Relaxed crystal structures

As4Se4 (P21/c), relaxed in r2SCAN+D4:
{"group": "P2_1/c", "cell": {"a": 6.787, "b": 13.952, "c": 10.079, "beta": 113.61}, "sites": [["As", "4e", 0.0633, 0.1399, 0.426], ["As", "4e", 0.1421, 0.0171, 0.8851], ["As", "4e", 0.1661, 0.6609, 0.4622], ["As", "4e", 0.3496, 0.6307, 0.1759], ["Se", "4e", 0.1131, 0.2313, 0.2419], ["Se", "4e", 0.152, 0.5092, 0.847], ["Se", "4e", 0.409, 0.0238, 0.7874], ["Se", "4e", 0.4462, 0.7173, 0.3973]]}

SiSe (Cmc21), relaxed in rev-vdW-DF2:
{"group": "Cmc2_1", "cell": {"a": 3.53, "b": 13.837, "c": 3.978}, "sites": [["Si", "4a", 0, 0.0463, 0], ["Se", "4a", 0, 0.3464, 0.4232]]}

AsSe2 (C2), relaxed in r2SCAN+D4:
{"group": "C2", "cell": {"a": 15.05, "b": 4.222, "c": 5.735, "beta": 116.78}, "sites": [["As", "4c", 0.1668, 0.9124, 0.072], ["Se", "4c", 0.0274, 0.2709, 0.8374], ["Se", "4c", 0.1921, 0.7794, 0.7001]]}

SiSe2 (Ibam), relaxed in r2SCAN+D4:
{"group": "Ibam", "cell": {"a": 9.748, "b": 5.987, "c": 5.848}, "sites": [["Si", "4a", 0, 0, 0.25], ["Se", "8j", 0.1229, 0.2134, 0]]}
